Relaxed structures from a DFT study of Cl substituting for Co at the Σ11 (113)[1-10] symmetric tilt grain boundary in fluorite CoSi2

They can include metastable forms and reference structures, such as a clean host or a free molecule. Learned potentials proposed many of the starting structures, and made any amorphous part.

A periodic cell (60 Co and 120 Si atoms), relaxed in r2SCAN with the first 26 atoms held:
180
Lattice="9.3966 6.233 0 -5.638 6.233 0 0 0 24.167" pbc="T T T"
Si -1.751 3.025 0.036
Si 1.753 2.995 0.038
Si 3.632 9.229 0.038
Si 0.128 9.258 0.036
Si -3.774 4.719 1.103
Si 3.744 4.719 1.103
Si 0.012 4.784 1.135
Si 1.891 11.017 1.135
Si -1.89 6.442 1.382
Si 5.627 6.442 1.382
Si 0.009 0.153 1.489
Si 1.889 6.386 1.489
Si 1.903 6.186 22.574
Si 3.783 12.419 22.574
Si -1.891 6.326 22.694
Si 5.626 6.326 22.694
Co -0.003 2.228 22.853
Co 1.876 8.461 22.853
Si -3.765 4.527 23.04
Si 3.752 4.527 23.04
Si -0.001 4.692 23.037
Si 1.878 10.925 23.037
Co -3.831 6.83 24.094
Co 3.687 6.83 24.094
Co 0.06 6.886 24.142
Co 7.578 6.886 24.142
Co 1.869 4.043 2.05
Co -1.874 4.11 2.029
Co 5.644 4.11 2.029
Co 3.75 10.279 2.054
Si 1.884 1.768 2.291
Si -0.001 8.035 2.283
Si 3.762 8.002 2.287
Si 7.513 8.034 2.29
Si -0.014 3.493 3.289
Si 3.766 3.492 3.272
Si 1.868 9.729 3.287
Si 5.647 9.73 3.279
Co -0.001 1.216 3.483
Co -1.871 7.447 3.457
Co 1.877 7.451 3.481
Co 5.636 7.45 3.466
Si -1.883 5.204 4.049
Si 1.878 5.193 4.038
Si 5.639 5.206 4.045
Si 3.76 11.431 4.045
Si -3.753 6.891 4.729
Si -0.005 6.892 4.739
Si 3.759 6.889 4.733
Si 7.513 6.902 4.745
Co 3.758 4.633 5.24
Co -3.755 4.641 5.253
Co -0.008 4.641 5.251
Co 1.878 10.877 5.255
Si -1.875 8.56 5.548
Si 1.88 8.565 5.538
Si -0.004 2.334 5.558
Si 5.638 8.566 5.555
Si -1.881 4.068 6.444
Si 1.871 4.063 6.418
Si 5.633 4.071 6.413
Si 3.766 10.304 6.419
Co 1.88 1.757 6.744
Co 0.009 8 6.76
Co 3.749 7.99 6.757
Co 7.515 8.005 6.771
Si -0.016 5.737 7.232
Si 3.768 5.738 7.214
Si 7.528 5.757 7.231
Si -3.769 5.741 7.254
Si 0.004 1.194 7.956
Si -1.887 7.429 7.956
Si 5.639 7.424 7.952
Si 1.877 7.451 7.954
Co -1.888 5.196 8.523
Co 1.869 5.219 8.474
Co 5.656 5.171 8.504
Co 3.753 11.405 8.519
Si -1.895 2.909 8.745
Si 1.889 2.878 8.686
Si -0.006 9.107 8.692
Si 3.761 9.118 8.676
Si 3.765 4.587 9.566
Si -3.691 4.622 9.722
Si -0.07 4.609 9.675
Si 1.87 10.956 9.681
Co 0.03 2.331 10.007
Co -1.846 8.526 10.02
Co 5.566 8.539 10.005
Si 1.869 6.359 10.407
Si -0.001 0.061 10.522
Si -1.853 6.152 10.633
Si 5.603 6.287 10.555
Co 5.658 3.97 10.79
Co 1.9 4.066 10.759
Co 3.705 10.191 10.768
Si 3.606 7.842 10.904
Si 0.119 7.851 10.904
Si 7.502 7.947 10.945
Si 1.91 1.601 10.965
Co -3.823 5.597 12.041
Co 7.515 5.634 12.002
Si 0.171 3.242 12.132
Si 3.746 3.264 12.133
Co 0.066 5.605 12.111
Si 1.873 9.522 12.133
Si 5.514 9.476 12.116
Co 3.799 5.581 12.17
Si 1.87 1.459 13.216
Si 0.019 7.697 13.192
Si 3.754 7.695 13.193
Si 7.515 7.764 13.175
Si -1.873 6.022 13.484
Si 1.9 6.057 13.603
Si 5.652 6.074 13.557
Si 3.737 12.315 13.552
Co 0 2.175 14.133
Co -1.868 8.358 14.099
Co 1.885 8.404 14.129
Co 5.62 8.403 14.11
Si 3.765 4.43 14.411
Si -3.757 4.461 14.375
Si 0.004 4.461 14.394
Si 1.881 10.683 14.399
Si 1.896 2.738 15.372
Si -1.889 2.753 15.36
Si -0.003 8.972 15.362
Si 3.757 8.981 15.37
Co -1.884 5.027 15.55
Co 1.888 5.007 15.597
Co 5.644 5.02 15.57
Co 3.76 11.262 15.562
Si 0.004 1.045 16.135
Si -1.875 7.272 16.133
Si 1.882 7.267 16.131
Si 5.633 7.275 16.125
Si -3.756 5.579 16.829
Si -0.003 5.587 16.81
Si 3.77 5.578 16.843
Si 7.519 5.594 16.819
Co 1.885 1.599 17.346
Co 0.001 7.838 17.34
Co 3.761 7.836 17.342
Co 7.515 7.844 17.332
Si -1.886 3.917 17.636
Si 5.635 3.908 17.646
Si 3.765 10.144 17.637
Si 1.886 3.901 17.654
Si 0.001 2.184 18.513
Si -1.875 8.409 18.529
Si 1.882 8.415 18.516
Si 5.64 8.411 18.525
Co -0.002 4.493 18.815
Co 1.885 10.726 18.816
Co -3.758 4.476 18.853
Co 3.763 4.475 18.861
Si -3.764 6.733 19.34
Si 0.008 6.736 19.338
Si 3.753 6.734 19.337
Si 7.524 6.739 19.332
Si -1.874 5.05 20.041
Si 1.875 5.049 20.038
Si 5.649 5.05 20.042
Si 3.756 11.283 20.039
Co 0 1.067 20.59
Co -1.876 7.287 20.593
Co 1.88 7.298 20.593
Co 5.641 7.288 20.591
Si 3.765 3.342 20.831
Si -0.007 3.381 20.763
Si 1.874 9.614 20.763
Si 5.643 9.577 20.827
Si 1.951 1.622 21.765
Si -0.079 7.877 21.784
Si 3.831 7.856 21.765
Si 7.439 7.877 21.783
Co 1.85 3.907 22.082
Co -1.854 3.959 22.097
Co 5.663 3.959 22.098
Co 3.73 10.14 22.084

A periodic cell (1 Cl, 59 Co and 120 Si atoms), relaxed in r2SCAN with the first 26 atoms held:
180
Lattice="9.3966 6.233 0 -5.638 6.233 0 0 0 24.167" pbc="T T T"
Si -1.751 3.025 0.036
Si 1.753 2.995 0.038
Si 3.632 9.229 0.038
Si 0.128 9.258 0.036
Si -3.774 4.719 1.103
Si 3.744 4.719 1.103
Si 0.012 4.784 1.135
Si 1.891 11.017 1.135
Si -1.89 6.442 1.382
Si 5.627 6.442 1.382
Si 0.009 0.153 1.489
Si 1.889 6.386 1.489
Si 1.903 6.186 22.574
Si 3.783 12.419 22.574
Si -1.891 6.326 22.694
Si 5.626 6.326 22.694
Co -0.003 2.228 22.853
Co 1.876 8.461 22.853
Si -3.765 4.527 23.04
Si 3.752 4.527 23.04
Si -0.001 4.692 23.037
Si 1.878 10.925 23.037
Co -3.831 6.83 24.094
Co 3.687 6.83 24.094
Co 0.06 6.886 24.142
Co 7.578 6.886 24.142
Co 1.87 4.045 2.044
Co -1.873 4.111 2.022
Co 5.645 4.108 2.022
Co 3.751 10.28 2.046
Si 1.887 1.768 2.276
Si 0.001 8.034 2.276
Si 3.764 8.003 2.28
Si 7.52 8.035 2.276
Si -0.013 3.488 3.269
Si 3.768 3.484 3.252
Si 1.872 9.725 3.272
Si 5.651 9.727 3.259
Co -1.872 7.444 3.438
Co 5.648 7.448 3.446
Co 0.004 1.217 3.47
Co 1.879 7.452 3.471
Si -1.873 5.209 4.032
Si 1.877 5.202 4.023
Si 5.647 5.21 4.03
Si 3.77 11.433 4.03
Si -3.747 6.887 4.705
Si -0.002 6.902 4.729
Si 3.767 6.888 4.7
Si 7.521 6.902 4.725
Co -3.743 4.638 5.23
Co -0.003 4.644 5.223
Co 3.762 4.634 5.207
Co 1.888 10.879 5.229
Si 0.009 2.341 5.53
Si -1.867 8.563 5.521
Si 1.876 8.575 5.53
Si 5.656 8.573 5.517
Si -1.869 4.077 6.417
Si 1.877 4.054 6.374
Si 5.642 4.066 6.384
Si 3.772 10.303 6.394
Co 1.893 1.757 6.703
Co 0.001 8.018 6.746
Co 3.76 8.005 6.697
Co 7.537 8.016 6.74
Si -3.736 5.753 7.215
Si -0.008 5.765 7.193
Si 3.741 5.764 7.163
Si 7.551 5.757 7.197
Si 0.02 1.211 7.931
Si -1.877 7.442 7.943
Si 1.884 7.446 7.927
Si 5.643 7.476 7.874
Co 1.843 5.185 8.413
Co 5.635 5.193 8.429
Co -1.859 5.204 8.488
Co 3.801 11.428 8.468
Si 1.881 2.866 8.643
Si 3.777 9.118 8.643
Si -1.843 2.924 8.708
Si 0.014 9.137 8.722
Si 3.766 4.548 9.414
Si 1.878 10.862 9.547
Si -0.043 4.632 9.638
Si -3.661 4.675 9.67
Co 0.057 2.359 9.994
Co -1.896 8.534 10.001
Co 1.928 8.614 9.983
Co 5.64 8.608 9.977
Si 5.799 6.412 10.19
Si 0.005 0.078 10.431
Si 1.869 6.329 10.391
Si -1.807 6.164 10.6
Co 1.934 4.082 10.702
Co 3.811 10.221 10.753
Si 1.893 1.516 10.925
Si 3.786 7.764 10.943
Si 0.03 7.965 10.956
Si 7.559 8.032 10.96
Co 7.711 5.712 11.797
Co -3.778 5.598 12.04
Co 0.169 5.669 12.041
Si 3.372 3.095 12.145
Si 0.236 3.284 12.117
Cl 5.407 4.955 12.066
Si 2.179 9.469 12.145
Si 5.59 9.519 12.111
Si 1.86 1.411 13.221
Si 3.704 7.601 13.217
Si 7.527 7.718 13.176
Si 0.008 7.787 13.184
Si -1.833 6.036 13.468
Si 3.731 12.297 13.543
Si 1.861 6.135 13.696
Si 5.646 6.214 13.934
Co 0 2.18 14.121
Co -1.898 8.39 14.141
Co 5.615 8.395 14.107
Co 1.88 8.49 14.151
Si -3.759 4.465 14.372
Si -0.015 4.455 14.397
Si 1.901 10.683 14.562
Si 3.7 4.362 14.664
Si 1.845 2.731 15.409
Si -1.882 2.762 15.36
Si -0.014 8.963 15.405
Si 3.773 9.002 15.384
Co -1.895 5.034 15.541
Co 1.828 5.022 15.648
Co 3.782 11.286 15.588
Co 5.62 5.006 15.671
Si 0.001 1.063 16.151
Si -1.896 7.271 16.154
Si 1.862 7.292 16.153
Si 5.628 7.315 16.219
Si -0.042 5.597 16.849
Si -3.751 5.592 16.852
Si 3.73 5.604 16.927
Si 7.532 5.611 16.885
Co 7.518 7.866 17.348
Co 1.878 1.608 17.373
Co -0.017 7.838 17.362
Co 3.743 7.863 17.361
Si -1.889 3.928 17.645
Si 1.866 3.899 17.696
Si 5.625 3.894 17.718
Si 3.762 10.158 17.665
Si -0.005 2.192 18.534
Si 1.867 8.422 18.538
Si -1.886 8.411 18.558
Si 5.634 8.428 18.55
Co -0.016 4.499 18.842
Co 1.881 10.73 18.849
Co -3.757 4.485 18.865
Co 3.746 4.477 18.899
Si 7.523 6.746 19.347
Si -3.769 6.741 19.358
Si 0 6.742 19.357
Si 3.744 6.742 19.355
Si -1.881 5.056 20.059
Si 1.86 5.055 20.062
Si 5.64 5.059 20.066
Si 3.756 11.287 20.055
Co -0.003 1.067 20.601
Co -1.881 7.287 20.612
Co 1.874 7.3 20.603
Co 5.639 7.294 20.595
Si -0.013 3.381 20.777
Si 1.875 9.613 20.78
Si 5.642 9.582 20.838
Si 3.76 3.336 20.851
Si 1.948 1.623 21.778
Si -0.081 7.878 21.793
Si 3.829 7.857 21.773
Si 7.436 7.877 21.793
Co 1.849 3.907 22.092
Co -1.856 3.958 22.103
Co 5.662 3.958 22.105
Co 3.731 10.14 22.09

A periodic cell (1 Cl, 59 Co and 120 Si atoms), relaxed in r2SCAN with the first 26 atoms held:
180
Lattice="9.3966 6.233 0 -5.638 6.233 0 0 0 24.167" pbc="T T T"
Si -1.751 3.025 0.036
Si 1.753 2.995 0.038
Si 3.632 9.229 0.038
Si 0.128 9.258 0.036
Si -3.774 4.719 1.103
Si 3.744 4.719 1.103
Si 0.012 4.784 1.135
Si 1.891 11.017 1.135
Si -1.89 6.442 1.382
Si 5.627 6.442 1.382
Si 0.009 0.153 1.489
Si 1.889 6.386 1.489
Si 1.903 6.186 22.574
Si 3.783 12.419 22.574
Si -1.891 6.326 22.694
Si 5.626 6.326 22.694
Co -0.003 2.228 22.853
Co 1.876 8.461 22.853
Si -3.765 4.527 23.04
Si 3.752 4.527 23.04
Si -0.001 4.692 23.037
Si 1.878 10.925 23.037
Co -3.831 6.83 24.094
Co 3.687 6.83 24.094
Co 0.06 6.886 24.142
Co 7.578 6.886 24.142
Co 1.87 4.043 2.049
Co -1.873 4.107 2.026
Co 5.644 4.107 2.025
Co 3.748 10.277 2.047
Si 1.881 1.766 2.287
Si -0.004 8.03 2.28
Si 3.763 7.999 2.281
Si 7.518 8.03 2.281
Si -0.013 3.481 3.276
Si 3.768 3.481 3.261
Si 1.868 9.718 3.274
Si 5.644 9.715 3.261
Co -1.878 7.438 3.445
Co 5.642 7.437 3.443
Co -0.002 1.209 3.478
Co 1.876 7.444 3.474
Si -1.884 5.196 4.043
Si 1.875 5.19 4.038
Si 5.641 5.194 4.042
Si 3.759 11.424 4.035
Si -3.753 6.878 4.725
Si -0.008 6.881 4.725
Si 3.765 6.871 4.707
Si 7.508 6.882 4.727
Co -3.763 4.621 5.23
Co -0.006 4.626 5.239
Co 3.757 4.622 5.229
Co 1.882 10.86 5.242
Si -0.007 2.324 5.543
Si -1.884 8.55 5.536
Si 1.877 8.562 5.526
Si 5.643 8.55 5.529
Si -1.889 4.044 6.412
Si 1.878 4.031 6.402
Si 5.635 4.046 6.407
Si 3.761 10.283 6.413
Co 1.871 1.744 6.732
Co -0.005 7.989 6.734
Co 3.763 7.975 6.707
Co 7.512 7.984 6.741
Si -3.778 5.729 7.221
Si -0.015 5.726 7.222
Si 3.768 5.722 7.216
Si 7.537 5.733 7.227
Si -0.003 1.179 7.935
Si -1.888 7.417 7.928
Si 1.883 7.442 7.874
Si 5.632 7.41 7.936
Co 1.879 5.138 8.455
Co -1.902 5.173 8.458
Co 5.656 5.163 8.462
Co 3.759 11.391 8.499
Si -1.903 2.886 8.713
Si 1.874 2.873 8.72
Si 0.002 9.114 8.712
Si 3.771 9.083 8.656
Si 3.819 4.549 9.629
Si -0.073 4.579 9.63
Si -3.691 4.582 9.668
Si 1.82 10.843 9.651
Co -0.016 2.312 9.963
Co -1.878 8.507 9.966
Co 5.595 8.512 9.993
Co 1.913 8.553 10.008
Si 1.855 6.364 10.153
Si 0.007 0.055 10.489
Si 5.677 6.138 10.534
Si -1.95 6.176 10.523
Co 3.75 10.225 10.757
Si 1.87 1.661 10.926
Si 0.001 7.853 10.919
Si 7.486 7.876 10.915
Si 3.778 7.735 10.954
Co -3.856 5.629 12.04
Co -0.246 5.651 11.976
Co 7.624 5.686 12.028
Si -0.303 3.207 12.061
Si 4.061 3.163 12.072
Cl 1.884 4.882 12.064
Co 4.042 5.542 12.064
Si 2.019 9.525 12.115
Si 5.508 9.481 12.11
Si 1.866 1.58 13.166
Si -0.019 7.724 13.191
Si 3.797 7.68 13.213
Si 7.529 7.781 13.189
Si -1.947 6.086 13.529
Si 5.712 6.062 13.564
Si 3.774 12.38 13.583
Si 1.908 6.245 13.941
Co 0 2.248 14.134
Co -1.884 8.42 14.132
Co 1.891 8.426 14.104
Co 5.642 8.408 14.124
Si -3.764 4.476 14.372
Si 1.901 10.722 14.386
Si -0.066 4.485 14.489
Si 3.832 4.452 14.483
Si -1.898 2.784 15.384
Si 1.884 2.765 15.382
Si 0.011 9.003 15.382
Si 3.778 9.01 15.378
Co 1.883 5.03 15.647
Co 5.688 5.045 15.609
Co -1.922 5.069 15.594
Co 3.765 11.287 15.568
Si 0.003 1.078 16.127
Si -1.885 7.309 16.152
Si 1.885 7.333 16.215
Si 5.647 7.3 16.151
Si 7.544 5.622 16.846
Si -3.774 5.606 16.865
Si -0.026 5.617 16.858
Si 3.791 5.604 16.878
Co 7.527 7.87 17.348
Co 1.874 1.624 17.355
Co -0.005 7.87 17.357
Co 3.772 7.869 17.357
Si -1.894 3.937 17.662
Si 1.885 3.913 17.687
Si 5.642 3.931 17.675
Si 3.77 10.168 17.652
Si 0.001 2.201 18.532
Si -1.882 8.427 18.542
Si 1.885 8.441 18.542
Si 5.65 8.429 18.54
Co -0.004 4.506 18.837
Co 1.892 10.743 18.832
Co -3.76 4.492 18.875
Co 3.762 4.492 18.878
Si -3.764 6.749 19.346
Si 0.005 6.751 19.348
Si 3.757 6.75 19.346
Si 7.526 6.755 19.343
Si -1.876 5.062 20.058
Si 1.874 5.063 20.053
Si 5.651 5.061 20.055
Si 3.759 11.295 20.056
Co 0.001 1.073 20.599
Co -1.877 7.296 20.601
Co 1.881 7.308 20.596
Co 5.643 7.296 20.599
Si 3.766 3.349 20.839
Si -0.008 3.386 20.774
Si 1.875 9.625 20.775
Si 5.642 9.582 20.837
Si 1.952 1.626 21.773
Si -0.08 7.881 21.792
Si 3.833 7.86 21.774
Si 7.438 7.88 21.792
Co 1.85 3.909 22.087
Co -1.855 3.961 22.102
Co 5.663 3.962 22.102
Co 3.73 10.142 22.089

A slab (1 Cl, 59 Co and 120 Si atoms, net moment 1.2 μB), relaxed in r2SCAN with the first 26 atoms held:
180
Lattice="9.3966 6.233 0 -5.638 6.233 0 0 0 36.9" pbc="T T F"
Si 1.898 6.158 16.86
Si 3.777 12.391 16.86
Si -1.894 6.297 16.988
Si 5.623 6.297 16.988
Co -0.006 2.196 17.152
Co 1.874 8.429 17.152
Si -3.769 4.502 17.34
Si 3.748 4.502 17.34
Si -0.004 4.662 17.339
Si 1.875 10.895 17.339
Co -3.834 6.801 18.39
Co 3.683 6.801 18.39
Co 0.057 6.857 18.439
Co 7.574 6.857 18.439
Si -1.757 2.994 18.504
Si 1.75 2.966 18.503
Si 0.123 9.226 18.504
Si 3.63 9.199 18.503
Si -3.775 4.689 19.567
Si 3.742 4.689 19.567
Si 0.009 4.753 19.599
Si 1.889 10.986 19.599
Si -1.894 6.41 19.857
Si 5.624 6.41 19.857
Si 0.006 0.122 19.954
Si 1.886 6.355 19.954
Si 1.788 7.314 5.95
Cl 5.801 5.3 5.983
Si -0.008 3.433 6.601
Co 0.206 5.755 6.708
Si 3.706 7.987 7.205
Si -1.694 1.879 7.331
Si -0.092 7.972 7.286
Si 1.635 1.868 7.363
Si -1.835 6.135 7.845
Si 5.401 6.129 7.875
Si -0.035 0.37 8.048
Si 2.111 6.053 7.99
Co 5.61 8.332 8.237
Co -1.971 8.352 8.333
Co 1.854 8.388 8.358
Si -3.729 4.38 8.667
Si 0.063 4.84 8.659
Si 3.725 4.357 8.751
Si 1.888 10.552 8.842
Co -0.063 2.7 8.919
Si 3.767 8.97 9.546
Si -0.042 8.921 9.586
Si -2.131 2.691 9.664
Si 2.015 2.703 9.723
Co 5.636 5.01 9.801
Co 3.788 11.305 9.763
Co -1.829 4.936 9.905
Co 1.856 4.967 9.999
Si -1.872 7.22 10.361
Si 5.597 7.25 10.357
Si 1.864 7.278 10.368
Si 0.003 1.019 10.496
Si -3.737 5.541 11.104
Si 7.509 5.571 11.082
Si -0.002 5.596 11.192
Si 3.768 5.556 11.152
Co 1.913 1.544 11.65
Co -0.016 7.839 11.6
Co 3.747 7.844 11.565
Co 7.471 7.806 11.623
Si 5.632 3.894 11.917
Si 3.764 10.139 11.882
Si -1.892 3.871 11.991
Si 1.901 3.856 12.022
Si -0.013 2.146 12.82
Si -1.866 8.392 12.838
Si 1.871 8.397 12.791
Si 5.606 8.393 12.819
Co -0.003 4.448 13.138
Co -3.777 4.458 13.139
Co 1.885 10.711 13.079
Co 3.78 4.462 13.166
Si 0.006 6.716 13.609
Si 3.748 6.729 13.587
Si 7.515 6.714 13.631
Si -3.765 6.702 13.653
Si -1.884 5.021 14.346
Si 1.882 5.032 14.344
Si 5.654 5.028 14.337
Si 3.743 11.254 14.331
Co -0.011 1.039 14.885
Co -1.874 7.258 14.892
Co 1.881 7.282 14.874
Co 5.632 7.265 14.877
Si 1.874 9.596 15.042
Si -0.012 3.348 15.076
Si 3.769 3.317 15.131
Si 5.634 9.556 15.118
Si 1.948 1.597 16.06
Si 3.825 7.829 16.055
Si -0.076 7.852 16.075
Si 7.429 7.851 16.079
Co -1.861 3.929 16.398
Co 1.848 3.88 16.381
Co 5.665 3.932 16.395
Co 3.724 10.112 16.379
Co 1.869 4.016 20.517
Co -1.877 4.078 20.498
Co 5.641 4.079 20.498
Co 3.748 10.249 20.517
Si 1.878 1.738 20.759
Si -0.006 8 20.758
Si 3.758 7.971 20.758
Si 7.511 7.999 20.757
Si -0.013 3.453 21.745
Si 3.764 3.459 21.744
Si 1.866 9.686 21.745
Si 5.643 9.692 21.744
Co -0.004 1.18 21.95
Co -1.881 7.415 21.931
Co 1.876 7.413 21.949
Co 5.636 7.415 21.93
Si -1.888 5.17 22.52
Si 1.877 5.164 22.509
Si 5.63 5.171 22.52
Si 3.756 11.396 22.509
Si -3.758 6.848 23.203
Si 3.76 6.848 23.203
Si -0.007 6.861 23.22
Si 7.511 6.861 23.221
Co -3.765 4.593 23.724
Co -0.001 4.601 23.703
Co 3.753 4.593 23.724
Co 1.878 10.834 23.704
Si -0.01 2.301 24.013
Si -1.891 8.521 24.029
Si 1.87 8.535 24.013
Si 5.626 8.521 24.029
Si -1.874 4.027 24.889
Si 1.869 4.009 24.886
Si 5.643 4.027 24.89
Si 3.748 10.242 24.887
Co 1.843 1.705 25.224
Co 3.723 7.937 25.224
Co 0.012 7.976 25.238
Co 7.529 7.976 25.238
Si -3.77 5.705 25.711
Si 0.033 5.728 25.675
Si 3.747 5.705 25.711
Si 7.55 5.728 25.675
Si -1.886 7.408 26.417
Si 5.631 7.408 26.418
Si -0.024 1.167 26.505
Si 1.855 7.4 26.505
Co 1.842 5.126 26.946
Co -1.815 5.177 26.904
Co 5.702 5.177 26.904
Co 3.721 11.359 26.946
Si 1.808 2.824 27.175
Si -1.876 2.875 27.232
Si 0.003 9.108 27.231
Si 3.688 9.057 27.175
Si -3.681 4.613 28.012
Si 3.836 4.613 28.012
Si -0.068 4.551 28.166
Si 1.812 10.784 28.166
Co -1.944 8.599 28.337
Co 5.573 8.599 28.337
Co -0.043 2.299 28.575
Co 1.837 8.532 28.575
Si 0.011 0.061 28.933
Si -1.862 6.331 28.938
Si 1.89 6.294 28.932
Si 5.655 6.331 28.937
Co 1.912 3.967 29.229
Co 3.792 10.201 29.229
Si 1.911 1.695 29.65
Si 3.79 7.928 29.65
Si -0.124 8.047 29.569
Si 7.393 8.047 29.569
Co -3.761 5.688 29.964
Co 3.756 5.688 29.964
Si 3.922 3.505 30.415
Si 5.802 9.738 30.415

A slab (60 Co and 120 Si atoms, net moment 2.2 μB), relaxed in r2SCAN with the first 26 atoms held:
180
Lattice="9.3966 6.233 0 -5.638 6.233 0 0 0 36.9" pbc="T T F"
Si 1.898 6.158 16.86
Si 3.777 12.391 16.86
Si -1.894 6.297 16.988
Si 5.623 6.297 16.988
Co -0.006 2.196 17.152
Co 1.874 8.429 17.152
Si -3.769 4.502 17.34
Si 3.748 4.502 17.34
Si -0.004 4.662 17.339
Si 1.875 10.895 17.339
Co -3.834 6.801 18.39
Co 3.683 6.801 18.39
Co 0.057 6.857 18.439
Co 7.574 6.857 18.439
Si -1.757 2.994 18.504
Si 1.75 2.966 18.503
Si 0.123 9.226 18.504
Si 3.63 9.199 18.503
Si -3.775 4.689 19.567
Si 3.742 4.689 19.567
Si 0.009 4.753 19.599
Si 1.889 10.986 19.599
Si -1.894 6.41 19.857
Si 5.624 6.41 19.857
Si 0.006 0.122 19.954
Si 1.886 6.355 19.954
Si 1.815 7.151 5.97
Si 0.006 3.341 6.509
Co 0.151 5.615 6.801
Co 7.539 5.692 6.863
Si 3.746 7.871 7.225
Si 7.603 7.936 7.229
Si 1.765 1.736 7.276
Si -0.049 7.9 7.289
Si -1.746 6.135 7.944
Si 5.614 6.12 8.004
Si -5.572 6.23 7.989
Si 1.943 6.057 8.083
Co -1.932 8.392 8.307
Co 1.877 8.402 8.317
Co 5.611 8.398 8.266
Co -0.022 2.244 8.579
Si -3.778 4.398 8.698
Si 3.778 4.403 8.732
Si 1.883 10.648 8.744
Si 0.033 4.48 8.788
Si -1.962 2.731 9.604
Si 1.91 2.746 9.647
Si -0.013 8.968 9.582
Si 3.743 8.975 9.575
Co -1.914 5.018 9.905
Co 3.784 11.233 9.943
Co 1.918 5.016 10.012
Co 5.625 4.995 9.968
Si 5.622 7.283 10.33
Si -0.006 1.007 10.446
Si -1.89 7.289 10.352
Si 1.873 7.306 10.364
Si -0.014 5.58 11.142
Si 7.516 5.568 11.122
Si -3.753 5.567 11.166
Si 3.775 5.568 11.198
Co 1.893 1.586 11.626
Co -0.01 7.829 11.582
Co 3.756 7.836 11.58
Co 7.482 7.823 11.596
Si -1.894 3.884 11.951
Si 1.893 3.87 11.994
Si 5.631 3.869 11.98
Si 3.762 10.113 11.954
Si -0.018 2.159 12.796
Si -1.87 8.392 12.821
Si 1.874 8.397 12.788
Si 5.623 8.392 12.815
Co -0.011 4.462 13.123
Co 1.881 10.703 13.124
Co -3.762 4.449 13.172
Co 3.764 4.448 13.196
Si -3.766 6.71 13.623
Si 0.003 6.719 13.599
Si 3.75 6.722 13.599
Si 7.516 6.72 13.611
Si -1.879 5.024 14.345
Si 1.866 5.029 14.341
Si 3.749 11.26 14.341
Si 5.648 5.028 14.352
Co -0.008 1.045 14.878
Co -1.877 7.259 14.883
Co 1.875 7.281 14.872
Co 5.632 7.265 14.881
Si 3.764 3.308 15.143
Si -0.012 3.353 15.065
Si 5.639 9.547 15.131
Si 1.872 9.588 15.062
Si 1.946 1.595 16.054
Si -0.079 7.848 16.074
Si 3.823 7.827 16.056
Si 7.434 7.85 16.072
Co -1.857 3.929 16.399
Co 1.845 3.879 16.382
Co 5.661 3.928 16.402
Co 3.725 10.113 16.383
Co 1.868 4.016 20.518
Co -1.876 4.078 20.499
Co 5.641 4.079 20.499
Co 3.748 10.249 20.518
Si 1.878 1.738 20.759
Si -0.006 8 20.758
Si 3.758 7.971 20.759
Si 7.511 8 20.758
Si -0.013 3.453 21.746
Si 3.764 3.459 21.744
Si 1.866 9.687 21.746
Si 5.643 9.692 21.745
Co -0.004 1.18 21.95
Co -1.882 7.415 21.931
Co 1.876 7.414 21.949
Co 5.636 7.415 21.93
Si -1.888 5.171 22.521
Si 1.877 5.164 22.509
Si 5.63 5.171 22.521
Si 3.756 11.397 22.51
Si -3.758 6.849 23.203
Si 3.76 6.849 23.203
Si -0.007 6.862 23.22
Si 7.511 6.862 23.221
Co -3.765 4.593 23.724
Co -0.001 4.602 23.704
Co 3.753 4.593 23.724
Co 1.878 10.835 23.704
Si -0.01 2.302 24.013
Si -1.891 8.521 24.03
Si 1.87 8.535 24.013
Si 5.626 8.521 24.03
Si -1.874 4.028 24.89
Si 1.869 4.009 24.887
Si 5.643 4.028 24.89
Si 3.748 10.243 24.887
Co 1.843 1.705 25.224
Co 3.723 7.938 25.224
Co 0.012 7.976 25.238
Co 7.529 7.976 25.238
Si -3.77 5.705 25.711
Si 0.033 5.729 25.675
Si 3.747 5.705 25.711
Si 7.55 5.729 25.675
Si -1.886 7.408 26.418
Si 5.631 7.408 26.418
Si -0.024 1.167 26.505
Si 1.856 7.4 26.505
Co 1.842 5.126 26.946
Co -1.815 5.177 26.904
Co 5.702 5.177 26.904
Co 3.721 11.359 26.947
Si 1.808 2.824 27.175
Si -1.876 2.875 27.232
Si 0.004 9.108 27.232
Si 3.688 9.057 27.176
Si -3.681 4.613 28.012
Si 3.836 4.613 28.012
Si -0.068 4.551 28.167
Si 1.812 10.784 28.167
Co -1.944 8.599 28.337
Co 5.573 8.6 28.337
Co -0.043 2.299 28.575
Co 1.837 8.532 28.575
Si 0.011 0.061 28.933
Si -1.862 6.331 28.938
Si 1.89 6.294 28.933
Si 5.655 6.331 28.938
Co 1.913 3.967 29.229
Co 3.792 10.201 29.23
Si 3.79 7.928 29.65
Si -0.124 8.047 29.569
Si 7.393 8.047 29.569
Si 1.911 1.695 29.65
Co -3.761 5.688 29.964
Co 3.756 5.688 29.964
Si 3.922 3.505 30.415
Si 5.802 9.738 30.415
